Relaxed structures from a DFT study of these cases:
- the reaction Ru(PhEt)(Et-chd) → Ru(PhEt)* + Et-chd (Ru(PhEt)(Et-chd) = (1-ethyl-1,4-cyclohexadiene)(ethylbenzene)ruthenium) on amorphous Al2O3 with 7.2 OH per nm²
- the reaction O-H* + Ru(PhEt)(Et-chd) → O-Ru(PhEt)(Et-chd·H)* (Ru(PhEt)(Et-chd) = (1-ethyl-1,4-cyclohexadiene)(ethylbenzene)ruthenium) on amorphous Al2O3 with 7.2 OH per nm²
- (1-ethyl-1,4-cyclohexadiene)(ethylbenzene)ruthenium adsorbed on amorphous Al2O3 with 7.2 OH per nm²

They can include metastable forms and reference structures, such as a clean host or a free molecule. Learned potentials proposed many of the starting structures, and made any amorphous part.

A slab (Al36C16H36O61Ru), relaxed in r2SCAN+rVV10 with the first 52 atoms held:
150
Lattice="10.3634 0 0 -0.0736 10.699 0 0 0 35" pbc="T T F"
H 0.559 4.656 6
H 9.607 0.713 6.198
H 5.632 10.403 6.731
O 0.467 5.129 6.828
O 9.748 10.666 6.761
H 9.216 6.821 7.071
O 5.081 10.394 7.52
H 5.85 3.325 7.611
H 1.074 0.032 7.696
O 8.667 6.339 7.703
O 9.895 2.857 7.856
O 7.309 9.059 7.923
O 7.394 1.112 8.008
O 5.21 2.731 8.013
O 2.407 3.369 8.13
Al 9.449 4.684 8.081
Al 1.776 5.05 8.104
O 2.843 6.349 8.106
Al 8.641 10.293 8.097
O 1.708 0.529 8.281
Al 1.059 2.227 8.485
Al 5.694 1.061 8.626
O 7.882 4.029 8.639
O 9.609 8.793 8.656
Al 8.473 2.212 8.85
Al 5.698 9.097 8.78
Al 8.071 7.672 8.858
O 3.776 9.044 9.201
Al 3.864 3.176 9.336
O 0.419 4.942 9.326
O 9.387 0.712 9.424
Al 3.141 7.388 9.432
O 4.031 1.361 9.509
O 6.329 7.542 9.528
Al 2.936 10.63 9.5
O 5.972 10.427 9.972
Al 6.879 4.149 10.114
O 0.801 2.328 10.245
O 5.134 4.168 10.174
Al 10.305 8.272 10.16
O 1.593 7.613 10.329
O 9.011 7.104 10.36
O 7.605 2.534 10.503
O 2.728 4.054 10.619
Al 0.226 0.58 10.739
O 4.096 6.629 10.674
Al 0.954 4.024 10.782
O 1.936 10.629 10.955
O 7.274 5.504 11.122
Al 5.875 6.843 11.183
O 9.971 9.604 11.252
Al 4.009 4.947 11.604
Al 5.879 10.122 11.643
Al 8.896 5.926 11.706
O 10.069 4.551 11.96
Al 8.009 1.813 12.09
Al 1.992 7.277 12.082
O 9.732 1.317 12.203
O 6.366 8.449 12.189
O 4.38 10.535 12.51
O 6.88 0.549 12.578
O 2.476 5.651 12.567
O 5.234 5.973 12.617
O 0.28 7.43 12.668
Al 2.543 10.397 12.687
O 4.488 3.605 12.804
Al 10.099 9.135 12.902
O 2.746 8.53 13.075
O 7.612 3.119 13.174
O 2.297 1.44 13.298
O 8.627 5.924 13.515
O 0.887 10.239 13.526
Al 0.369 1.223 13.722
Al 3.504 2.549 13.788
Al 6.015 3.34 13.795
Al 9.698 4.34 13.837
Al 7.071 8.509 13.864
O 8.819 8.608 13.954
Al 5.346 0.218 14.054
Al 2.257 5.391 14.296
Al 5.14 6.151 14.319
O 0.218 2.885 14.38
O 5.061 1.909 14.468
Al 9.952 7.045 14.457
O 0.558 5.52 14.558
H 1.613 3.331 14.829
O 2.577 3.708 14.803
O 6.498 7.147 14.794
O 6.615 9.978 14.787
O 9.41 0.836 14.938
O 6.035 4.72 14.923
O 3.496 6.546 14.883
Al 2.848 8.345 14.948
O 3.879 9.99 14.935
Al 7.649 5.633 15.1
O 0.981 8.055 15.173
O 8.638 4.152 15.36
Al 8.022 10.651 15.685
Al 9.217 2.498 15.785
O 8.858 6.755 15.945
H 3.919 10.113 15.902
H 0.815 8.395 16.061
O 7.601 1.578 16.31
H 8.565 7.601 16.347
H 4.766 1.585 16.694
O 3.019 8.554 16.706
O 8.426 9.396 16.822
H 7.029 1.788 17.06
H 4.85 4.871 17.167
O 10.085 2.472 17.286
H 2.93 7.792 17.277
H 5.234 7.343 17.458
C 4.487 1.143 17.643
H 0.151 3.275 17.578
H 7.148 3.805 17.634
H 8.881 9.633 17.632
H 2.517 2.033 17.652
H 6.728 6.455 17.805
H 2.459 0.275 17.861
H 6.196 10.569 17.855
C 3.042 1.182 18.094
C 5.695 6.617 18.131
C 4.924 5.295 18.172
C 5.342 0.215 18.304
H 3.902 5.464 18.524
C 6.784 3.629 18.642
H 3.915 9.332 19.033
H 8.417 2.307 19.123
C 5.596 4.297 19.071
H 5.748 7.065 19.126
H 0.508 1.362 19.449
Ru 5.332 2.078 19.391
C 4.641 10.077 19.398
C 7.516 2.779 19.501
C 3.271 1.423 19.576
H 2.139 3.216 19.834
H 5.415 9.552 19.961
C 4.124 0.496 20.227
C 2.277 2.252 20.338
C 0.924 1.542 20.443
C 5.188 4.096 20.408
C 7.034 2.505 20.797
H 4.289 4.584 20.767
H 1.033 0.583 20.955
H 0.205 2.147 21.001
C 5.859 3.176 21.243
H 4.116 0.429 21.311
H 2.665 2.469 21.339
H 7.567 1.833 21.456
H 5.468 2.975 22.232

A slab (Al36C16H36O61Ru), relaxed in r2SCAN+rVV10 with the first 52 atoms held:
150
Lattice="10.3634 0 0 -0.0736 10.699 0 0 0 35" pbc="T T F"
H 0.559 4.656 6
H 9.607 0.713 6.198
H 5.632 10.403 6.731
O 0.467 5.129 6.828
O 9.748 10.666 6.761
H 9.216 6.821 7.071
O 5.081 10.394 7.52
H 5.85 3.325 7.611
H 1.074 0.032 7.696
O 8.667 6.339 7.703
O 9.895 2.857 7.856
O 7.309 9.059 7.923
O 7.394 1.112 8.008
O 5.21 2.731 8.013
O 2.407 3.369 8.13
Al 9.449 4.684 8.081
Al 1.776 5.05 8.104
O 2.843 6.349 8.106
Al 8.641 10.293 8.097
O 1.708 0.529 8.281
Al 1.059 2.227 8.485
Al 5.694 1.061 8.626
O 7.882 4.029 8.639
O 9.609 8.793 8.656
Al 8.473 2.212 8.85
Al 5.698 9.097 8.78
Al 8.071 7.672 8.858
O 3.776 9.044 9.201
Al 3.864 3.176 9.336
O 0.419 4.942 9.326
O 9.387 0.712 9.424
Al 3.141 7.388 9.432
O 4.031 1.361 9.509
O 6.329 7.542 9.528
Al 2.936 10.63 9.5
O 5.972 10.427 9.972
Al 6.879 4.149 10.114
O 0.801 2.328 10.245
O 5.134 4.168 10.174
Al 10.305 8.272 10.16
O 1.593 7.613 10.329
O 9.011 7.104 10.36
O 7.605 2.534 10.503
O 2.728 4.054 10.619
Al 0.226 0.58 10.739
O 4.096 6.629 10.674
Al 0.954 4.024 10.782
O 1.936 10.629 10.955
O 7.274 5.504 11.122
Al 5.875 6.843 11.183
O 9.971 9.604 11.252
Al 4.009 4.947 11.604
Al 5.887 10.125 11.642
Al 8.891 5.934 11.703
O 10.05 4.543 11.951
Al 8.018 1.818 12.088
Al 1.987 7.266 12.081
O 9.743 1.323 12.216
O 6.37 8.45 12.194
O 4.387 10.539 12.495
O 6.888 0.559 12.577
O 2.472 5.648 12.565
O 5.237 5.969 12.618
O 0.265 7.419 12.666
Al 2.55 10.395 12.69
O 4.525 3.562 12.754
Al 10.09 9.121 12.898
O 2.731 8.536 13.054
O 7.648 3.125 13.188
O 2.3 1.423 13.315
O 8.606 5.922 13.516
O 0.873 10.219 13.541
Al 0.392 1.198 13.72
Al 3.494 2.581 13.806
Al 6.017 3.331 13.774
Al 9.658 4.348 13.808
Al 7.061 8.503 13.874
Al 5.339 0.236 14.043
O 8.813 8.612 13.965
O 0.292 2.907 14.346
Al 2.262 5.358 14.312
Al 5.128 6.142 14.321
O 5.07 1.916 14.492
O 0.538 5.497 14.53
Al 9.96 7.031 14.462
H 1.24 3.245 14.642
O 2.623 3.732 14.764
O 6.489 7.143 14.812
O 6.611 9.987 14.783
O 9.395 0.918 14.946
O 6.043 4.712 14.911
O 3.494 6.572 14.854
Al 2.85 8.334 14.921
O 3.87 10.007 14.89
Al 7.639 5.628 15.103
O 0.992 8.021 15.181
O 8.651 4.137 15.36
Al 8.026 10.652 15.663
Al 9.145 2.507 15.875
H 3.867 10.069 15.864
O 8.856 6.739 15.954
H 0.892 8.253 16.114
O 7.565 1.564 16.34
H 8.567 7.59 16.346
O 3.034 8.617 16.667
O 8.448 9.417 16.809
H 1.595 4.239 16.979
H 4.049 4.208 16.97
H 6.977 1.77 17.068
O 10.092 2.437 17.305
H 6.192 3.997 17.346
H 3.076 7.884 17.284
C 2.122 4.948 17.604
C 3.544 4.924 17.606
H 8.999 9.66 17.555
H 6.119 6.494 17.698
H 0.006 3.203 17.805
H 2.069 1.808 18.118
C 6.44 4.44 18.313
H 0.318 5.964 18.285
H 3.809 1.66 18.375
H 7.528 4.529 18.371
C 1.398 5.918 18.355
C 4.269 5.78 18.454
C 5.775 5.802 18.482
H 2.639 10.112 18.496
C 2.831 1.559 18.864
H 6.104 3.759 19.099
C 2.106 6.778 19.208
C 2.636 0.114 19.329
C 3.526 6.666 19.299
H 6.096 6.251 19.426
Ru 2.741 4.665 19.701
H 1.652 0.001 19.793
H 1.586 7.503 19.822
H 0.604 2.808 19.909
C 2.749 2.516 20.021
H 4.062 7.305 19.992
H 3.312 10.536 20.076
C 1.512 3.053 20.454
H 4.809 2.25 20.582
C 3.862 2.523 21.054
C 3.845 3.991 21.417
H 4.774 4.509 21.638
C 2.605 4.532 21.839
H 3.707 1.835 21.904
C 1.427 3.58 21.872
H 0.496 4.13 22.02
H 2.568 5.467 22.387
H 1.484 2.804 22.655

A slab (Al36C16H36O61Ru), relaxed in r2SCAN+rVV10 with the first 52 atoms held:
150
Lattice="10.3634 0 0 -0.0736 10.699 0 0 0 35" pbc="T T F"
H 0.559 4.656 6
H 9.607 0.713 6.198
H 5.632 10.403 6.731
O 0.467 5.129 6.828
O 9.748 10.666 6.761
H 9.216 6.821 7.071
O 5.081 10.394 7.52
H 5.85 3.325 7.611
H 1.074 0.032 7.696
O 8.667 6.339 7.703
O 9.895 2.857 7.856
O 7.309 9.059 7.923
O 7.394 1.112 8.008
O 5.21 2.731 8.013
O 2.407 3.369 8.13
Al 9.449 4.684 8.081
Al 1.776 5.05 8.104
O 2.843 6.349 8.106
Al 8.641 10.293 8.097
O 1.708 0.529 8.281
Al 1.059 2.227 8.485
Al 5.694 1.061 8.626
O 7.882 4.029 8.639
O 9.609 8.793 8.656
Al 8.473 2.212 8.85
Al 5.698 9.097 8.78
Al 8.071 7.672 8.858
O 3.776 9.044 9.201
Al 3.864 3.176 9.336
O 0.419 4.942 9.326
O 9.387 0.712 9.424
Al 3.141 7.388 9.432
O 4.031 1.361 9.509
O 6.329 7.542 9.528
Al 2.936 10.63 9.5
O 5.972 10.427 9.972
Al 6.879 4.149 10.114
O 0.801 2.328 10.245
O 5.134 4.168 10.174
Al 10.305 8.272 10.16
O 1.593 7.613 10.329
O 9.011 7.104 10.36
O 7.605 2.534 10.503
O 2.728 4.054 10.619
Al 0.226 0.58 10.739
O 4.096 6.629 10.674
Al 0.954 4.024 10.782
O 1.936 10.629 10.955
O 7.274 5.504 11.122
Al 5.875 6.843 11.183
O 9.971 9.604 11.252
Al 4.009 4.947 11.604
Al 5.89 10.12 11.641
Al 8.893 5.933 11.701
O 10.05 4.542 11.952
Al 8.019 1.813 12.085
Al 1.985 7.265 12.084
O 9.744 1.323 12.216
O 6.371 8.447 12.193
O 4.388 10.522 12.495
O 6.891 0.553 12.574
O 2.472 5.647 12.568
O 5.236 5.969 12.614
O 0.261 7.416 12.664
Al 2.549 10.389 12.701
O 4.516 3.564 12.753
Al 10.086 9.119 12.897
O 2.723 8.529 13.07
O 7.651 3.124 13.18
O 2.301 1.423 13.33
O 8.605 5.917 13.513
O 0.867 10.218 13.544
Al 0.384 1.194 13.725
Al 3.489 2.591 13.816
Al 6.017 3.331 13.758
Al 9.652 4.343 13.808
Al 7.058 8.508 13.875
Al 5.326 0.228 14.041
O 8.806 8.606 13.955
O 0.294 2.905 14.344
Al 2.261 5.359 14.314
Al 5.127 6.146 14.314
O 5.071 1.913 14.473
O 0.536 5.492 14.533
Al 9.954 7.027 14.457
H 1.222 3.243 14.659
O 2.64 3.745 14.796
O 6.483 7.147 14.811
O 6.596 9.99 14.79
O 9.376 0.92 14.944
O 6.05 4.715 14.887
O 3.497 6.571 14.867
O 3.822 10.008 14.896
Al 2.819 8.332 14.95
Al 7.637 5.63 15.095
O 0.969 8.021 15.184
O 8.643 4.13 15.361
Al 8.008 10.663 15.681
H 3.688 10.298 15.816
Al 9.143 2.503 15.89
O 8.85 6.737 15.946
H 0.901 8.15 16.141
H 8.56 7.587 16.34
O 7.589 1.563 16.404
H 4.506 4.419 16.648
H 5.106 1.047 16.652
O 2.815 8.503 16.723
O 8.431 9.407 16.803
H 2.704 1.741 17.002
H 6.958 1.771 17.105
H 2.104 4.446 17.201
H 3.618 8.512 17.243
O 10.135 2.469 17.292
H 6.833 3.988 17.431
H 9.025 9.626 17.523
C 4.624 0.865 17.605
H 0.215 3.259 17.598
C 4.713 4.374 17.708
H 2.431 6.093 17.693
C 3.271 1.262 17.798
C 2.317 5.07 18.077
C 6.032 4.101 18.154
H 6.213 10.487 18.475
C 3.647 4.63 18.625
H 0.224 5.296 18.553
H 4.713 9.561 18.564
C 5.132 10.584 18.604
Ru 4.556 2.554 18.936
H 2.288 10.261 18.871
C 2.551 0.644 18.973
H 1.589 1.14 19.125
C 1.154 5.023 19.057
C 6.282 3.913 19.522
H 1.034 4.024 19.488
C 4.877 0.634 19.877
H 7.273 3.653 19.872
H 1.292 5.727 19.88
C 3.913 4.459 19.995
C 3.527 1.026 20.075
C 5.197 4.029 20.435
H 5.563 0.607 20.719
H 3.124 4.588 20.724
C 2.992 1.335 21.444
H 2.208 2.097 21.37
H 5.361 3.84 21.488
H 1.535 10.359 21.512
C 2.416 0.083 22.112
H 3.789 1.754 22.068
H 3.113 10.016 22.223
H 2.015 0.31 23.102

A slab (Al36C16H36O61Ru), relaxed in r2SCAN+rVV10 with the first 52 atoms held:
150
Lattice="10.3634 0 0 -0.0736 10.699 0 0 0 35" pbc="T T F"
H 0.559 4.656 6
H 9.607 0.713 6.198
H 5.632 10.403 6.731
O 0.467 5.129 6.828
O 9.748 10.666 6.761
H 9.216 6.821 7.071
O 5.081 10.394 7.52
H 5.85 3.325 7.611
H 1.074 0.032 7.696
O 8.667 6.339 7.703
O 9.895 2.857 7.856
O 7.309 9.059 7.923
O 7.394 1.112 8.008
O 5.21 2.731 8.013
O 2.407 3.369 8.13
Al 9.449 4.684 8.081
Al 1.776 5.05 8.104
O 2.843 6.349 8.106
Al 8.641 10.293 8.097
O 1.708 0.529 8.281
Al 1.059 2.227 8.485
Al 5.694 1.061 8.626
O 7.882 4.029 8.639
O 9.609 8.793 8.656
Al 8.473 2.212 8.85
Al 5.698 9.097 8.78
Al 8.071 7.672 8.858
O 3.776 9.044 9.201
Al 3.864 3.176 9.336
O 0.419 4.942 9.326
O 9.387 0.712 9.424
Al 3.141 7.388 9.432
O 4.031 1.361 9.509
O 6.329 7.542 9.528
Al 2.936 10.63 9.5
O 5.972 10.427 9.972
Al 6.879 4.149 10.114
O 0.801 2.328 10.245
O 5.134 4.168 10.174
Al 10.305 8.272 10.16
O 1.593 7.613 10.329
O 9.011 7.104 10.36
O 7.605 2.534 10.503
O 2.728 4.054 10.619
Al 0.226 0.58 10.739
O 4.096 6.629 10.674
Al 0.954 4.024 10.782
O 1.936 10.629 10.955
O 7.274 5.504 11.122
Al 5.875 6.843 11.183
O 9.971 9.604 11.252
Al 4.009 4.947 11.604
Al 5.891 10.125 11.645
Al 8.889 5.932 11.7
O 10.055 4.546 11.957
Al 8.017 1.815 12.086
Al 1.989 7.272 12.085
O 9.748 1.331 12.214
O 6.367 8.444 12.186
O 4.386 10.53 12.502
O 6.91 0.543 12.566
O 2.462 5.646 12.554
O 5.237 5.964 12.614
O 0.273 7.437 12.683
Al 2.546 10.389 12.702
O 4.512 3.568 12.766
Al 10.079 9.132 12.898
O 2.743 8.526 13.071
O 7.632 3.113 13.188
O 2.289 1.429 13.313
O 8.615 5.937 13.509
O 0.866 10.222 13.544
Al 0.385 1.204 13.722
Al 3.481 2.584 13.81
Al 6.008 3.322 13.785
Al 9.672 4.367 13.812
Al 7.052 8.501 13.864
O 8.804 8.629 13.967
Al 5.292 0.22 14.065
Al 2.26 5.348 14.294
Al 5.132 6.122 14.318
O 0.282 2.908 14.376
O 5.05 1.907 14.491
O 0.545 5.512 14.541
Al 9.969 7.051 14.471
H 1.238 3.244 14.674
O 2.606 3.73 14.779
O 6.485 7.137 14.798
O 6.57 9.975 14.772
O 9.366 0.92 14.932
O 6.049 4.706 14.916
O 3.496 6.531 14.853
Al 2.878 8.308 14.944
O 3.791 10.033 14.903
Al 7.639 5.641 15.09
O 1.012 8.037 15.209
O 8.645 4.153 15.337
Al 7.99 10.65 15.64
Al 9.091 2.509 15.836
O 8.854 6.755 15.944
H 3.717 10.221 15.857
H 1.583 0.02 15.972
H 0.914 8.229 16.151
O 7.529 1.575 16.303
H 8.563 7.599 16.35
H 2.779 2.171 16.591
O 3.155 8.472 16.685
O 8.404 9.443 16.808
C 1.67 0.376 16.993
H 6.941 1.773 17.034
H 3.245 7.685 17.221
C 2.315 1.518 17.32
O 9.917 2.605 17.363
H 0.093 3.384 17.507
H 8.968 9.76 17.524
H 0.444 9.412 17.825
C 0.949 10.343 18.07
C 2.294 1.909 18.726
H 7.783 0.481 18.862
H 2.72 2.871 19.001
H 7.728 3.001 19.016
Ru 0.122 1.326 19.252
C 1.505 10.424 19.389
C 8.384 1.023 19.591
H 8.837 9.074 19.577
C 2.259 0.906 19.736
C 8.086 2.475 19.906
H 9.785 3.973 20.021
H 1.415 9.609 20.099
H 4.949 1.145 20.202
C 9.477 2.961 20.263
C 9.11 0.272 20.553
C 8.927 9.474 20.593
H 7.331 2.626 20.7
H 4.359 10.232 20.692
C 4.398 0.589 20.964
H 9.834 9.041 21.027
H 6.794 9.421 20.986
C 2.95 1.077 21.054
C 10.192 2.201 21.207
H 2.938 2.134 21.337
C 7.716 9.028 21.418
H 7.641 7.94 21.455
H 0.705 2.622 21.689
H 2.417 0.527 21.835
C 9.498 1.009 21.82
H 4.919 0.715 21.916
H 10.2 0.406 22.404
H 7.786 9.394 22.444
H 8.652 1.263 22.482

A slab (Al36C16H36O61Ru), relaxed in r2SCAN+rVV10 with the first 52 atoms held:
150
Lattice="10.3634 0 0 -0.0736 10.699 0 0 0 35" pbc="T T F"
H 0.559 4.656 6
H 9.607 0.713 6.198
H 5.632 10.403 6.731
O 0.467 5.129 6.828
O 9.748 10.666 6.761
H 9.216 6.821 7.071
O 5.081 10.394 7.52
H 5.85 3.325 7.611
H 1.074 0.032 7.696
O 8.667 6.339 7.703
O 9.895 2.857 7.856
O 7.309 9.059 7.923
O 7.394 1.112 8.008
O 5.21 2.731 8.013
O 2.407 3.369 8.13
Al 9.449 4.684 8.081
Al 1.776 5.05 8.104
O 2.843 6.349 8.106
Al 8.641 10.293 8.097
O 1.708 0.529 8.281
Al 1.059 2.227 8.485
Al 5.694 1.061 8.626
O 7.882 4.029 8.639
O 9.609 8.793 8.656
Al 8.473 2.212 8.85
Al 5.698 9.097 8.78
Al 8.071 7.672 8.858
O 3.776 9.044 9.201
Al 3.864 3.176 9.336
O 0.419 4.942 9.326
O 9.387 0.712 9.424
Al 3.141 7.388 9.432
O 4.031 1.361 9.509
O 6.329 7.542 9.528
Al 2.936 10.63 9.5
O 5.972 10.427 9.972
Al 6.879 4.149 10.114
O 0.801 2.328 10.245
O 5.134 4.168 10.174
Al 10.305 8.272 10.16
O 1.593 7.613 10.329
O 9.011 7.104 10.36
O 7.605 2.534 10.503
O 2.728 4.054 10.619
Al 0.226 0.58 10.739
O 4.096 6.629 10.674
Al 0.954 4.024 10.782
O 1.936 10.629 10.955
O 7.274 5.504 11.122
Al 5.875 6.843 11.183
O 9.971 9.604 11.252
Al 4.009 4.947 11.604
Al 5.888 10.119 11.642
Al 8.891 5.936 11.7
O 10.052 4.548 11.949
Al 8.014 1.816 12.088
Al 1.987 7.268 12.082
O 9.741 1.325 12.21
O 6.373 8.448 12.195
O 4.389 10.528 12.501
O 6.891 0.548 12.579
O 2.473 5.649 12.563
O 5.234 5.974 12.621
O 0.264 7.418 12.659
Al 2.553 10.394 12.69
O 4.512 3.572 12.771
Al 10.093 9.12 12.897
O 2.732 8.531 13.067
O 7.635 3.124 13.18
O 2.312 1.421 13.332
O 8.607 5.925 13.512
O 0.875 10.224 13.534
Al 0.393 1.203 13.711
Al 3.497 2.585 13.834
Al 6.013 3.334 13.782
Al 9.665 4.357 13.803
Al 7.063 8.507 13.878
Al 5.349 0.231 14.042
O 8.813 8.61 13.959
O 0.302 2.918 14.312
Al 2.262 5.352 14.303
Al 5.127 6.14 14.325
O 5.078 1.909 14.485
O 0.544 5.51 14.532
Al 9.953 7.035 14.458
H 1.236 3.249 14.639
O 2.623 3.739 14.796
O 6.485 7.146 14.812
O 6.622 9.992 14.797
O 9.4 0.927 14.932
O 6.045 4.715 14.918
O 3.487 6.56 14.877
Al 2.845 8.33 14.938
O 3.884 9.974 14.906
Al 7.639 5.626 15.098
O 0.975 8.044 15.172
O 8.654 4.134 15.343
Al 8.041 10.663 15.669
Al 9.158 2.512 15.873
O 8.853 6.735 15.944
H 3.906 10.121 15.865
H 0.801 8.406 16.05
O 7.627 1.56 16.398
H 8.575 7.581 16.351
O 3.008 8.568 16.702
O 8.527 9.417 16.782
H 2.686 1.457 16.909
H 6.969 1.777 17.07
O 10.205 2.501 17.239
H 3.473 3.802 17.168
H 2.916 7.804 17.272
C 3.604 1.654 17.454
H 0.341 3.289 17.452
H 9.05 9.671 17.546
C 4.033 2.999 17.627
H 3.95 10.246 17.808
C 4.373 0.563 17.962
H 5.502 8.688 18.274
C 5.15 3.26 18.432
H 0.973 0.529 18.507
H 5.463 4.279 18.624
C 5.505 0.809 18.767
H 7.229 10.387 18.828
C 5.847 2.175 19.044
C 5.644 9.022 19.304
H 1.71 9.862 19.282
C 6.269 10.407 19.357
C 1.172 0.052 19.472
H 1.054 2.801 19.526
H 9.628 9.553 19.55
Ru 3.745 1.934 19.623
H 6.679 2.379 19.71
H 6.288 8.298 19.805
H 4.67 9.015 19.799
C 10.137 10.337 20.12
H 9.538 0.495 20.198
C 1.736 2.407 20.273
C 1.929 1.006 20.355
H 6.507 10.677 20.391
H 10.294 9.94 21.126
H 2.127 4.31 21.203
C 2.152 3.25 21.46
C 3.582 2.771 21.599
H 2.735 10.145 21.551
C 2.537 0.501 21.653
C 3.775 1.369 21.691
H 4.361 3.457 21.912
H 4.709 0.968 22.074
H 1.531 3.112 22.362
H 1.881 0.59 22.536

A slab (Al36C16H36O61Ru), relaxed in r2SCAN+rVV10 with the first 52 atoms held:
150
Lattice="10.3634 0 0 -0.0736 10.699 0 0 0 35" pbc="T T F"
H 0.559 4.656 6
H 9.607 0.713 6.198
H 5.632 10.403 6.731
O 0.467 5.129 6.828
O 9.748 10.666 6.761
H 9.216 6.821 7.071
O 5.081 10.394 7.52
H 5.85 3.325 7.611
H 1.074 0.032 7.696
O 8.667 6.339 7.703
O 9.895 2.857 7.856
O 7.309 9.059 7.923
O 7.394 1.112 8.008
O 5.21 2.731 8.013
O 2.407 3.369 8.13
Al 9.449 4.684 8.081
Al 1.776 5.05 8.104
O 2.843 6.349 8.106
Al 8.641 10.293 8.097
O 1.708 0.529 8.281
Al 1.059 2.227 8.485
Al 5.694 1.061 8.626
O 7.882 4.029 8.639
O 9.609 8.793 8.656
Al 8.473 2.212 8.85
Al 5.698 9.097 8.78
Al 8.071 7.672 8.858
O 3.776 9.044 9.201
Al 3.864 3.176 9.336
O 0.419 4.942 9.326
O 9.387 0.712 9.424
Al 3.141 7.388 9.432
O 4.031 1.361 9.509
O 6.329 7.542 9.528
Al 2.936 10.63 9.5
O 5.972 10.427 9.972
Al 6.879 4.149 10.114
O 0.801 2.328 10.245
O 5.134 4.168 10.174
Al 10.305 8.272 10.16
O 1.593 7.613 10.329
O 9.011 7.104 10.36
O 7.605 2.534 10.503
O 2.728 4.054 10.619
Al 0.226 0.58 10.739
O 4.096 6.629 10.674
Al 0.954 4.024 10.782
O 1.936 10.629 10.955
O 7.274 5.504 11.122
Al 5.875 6.843 11.183
O 9.971 9.604 11.252
Al 4.009 4.947 11.604
Al 5.881 10.118 11.64
Al 8.894 5.926 11.707
O 10.067 4.55 11.959
Al 8.008 1.812 12.09
Al 1.989 7.277 12.082
O 9.727 1.311 12.205
O 6.367 8.45 12.196
O 4.38 10.533 12.494
O 6.872 0.552 12.583
O 2.474 5.651 12.566
O 5.237 5.972 12.613
O 0.279 7.433 12.674
Al 2.543 10.392 12.699
O 4.492 3.6 12.795
Al 10.091 9.137 12.901
O 2.741 8.527 13.076
O 7.616 3.118 13.176
O 2.292 1.438 13.298
O 8.624 5.922 13.517
O 0.88 10.235 13.535
Al 0.36 1.218 13.728
Al 3.498 2.552 13.78
Al 6.015 3.34 13.788
Al 9.694 4.336 13.837
Al 7.068 8.517 13.875
Al 5.343 0.229 14.034
O 8.814 8.606 13.952
Al 2.254 5.404 14.3
Al 5.145 6.158 14.311
O 0.218 2.882 14.375
O 5.054 1.913 14.474
Al 9.954 7.045 14.458
O 0.552 5.514 14.557
H 1.602 3.336 14.809
O 2.571 3.714 14.786
O 6.496 7.154 14.808
O 6.596 9.987 14.797
O 9.393 0.842 14.948
O 6.044 4.725 14.904
O 3.507 6.553 14.872
O 3.823 10.023 14.896
Al 2.829 8.347 14.954
Al 7.654 5.634 15.1
O 0.983 8.035 15.19
O 8.642 4.152 15.371
Al 7.999 10.67 15.705
Al 9.232 2.503 15.801
H 3.703 10.314 15.817
O 8.857 6.759 15.949
H 0.913 8.152 16.149
O 7.598 1.603 16.337
H 8.556 7.607 16.341
H 5.131 1.057 16.665
H 4.516 4.459 16.684
O 2.854 8.484 16.725
O 8.376 9.41 16.841
H 2.711 1.728 17.009
H 7.009 1.836 17.065
H 2.101 4.458 17.248
H 3.664 8.515 17.233
O 10.159 2.438 17.26
H 6.838 4.003 17.45
H 8.997 9.618 17.542
C 4.642 0.867 17.613
H 0.095 3.249 17.668
C 4.718 4.387 17.743
C 3.285 1.254 17.803
H 2.424 6.102 17.764
C 2.319 5.071 18.13
C 6.04 4.106 18.179
H 6.234 10.498 18.484
H 0.226 5.269 18.612
H 4.741 9.56 18.565
C 5.153 10.587 18.611
C 3.654 4.629 18.666
H 2.308 10.245 18.869
C 2.565 0.628 18.974
Ru 4.561 2.551 18.95
H 1.6 1.119 19.122
C 1.159 4.991 19.109
C 6.293 3.9 19.543
H 1.052 3.98 19.514
C 4.888 0.629 19.885
H 7.285 3.634 19.886
H 1.289 5.676 19.949
C 3.927 4.445 20.032
C 3.535 1.012 20.08
C 5.212 4.008 20.461
H 5.571 0.604 20.729
H 3.141 4.565 20.766
C 2.995 1.314 21.449
H 2.207 2.071 21.375
H 5.38 3.808 21.512
H 1.547 10.329 21.509
C 2.425 0.057 22.112
H 3.787 1.736 22.076
H 3.125 9.993 22.222
H 2.02 0.279 23.102
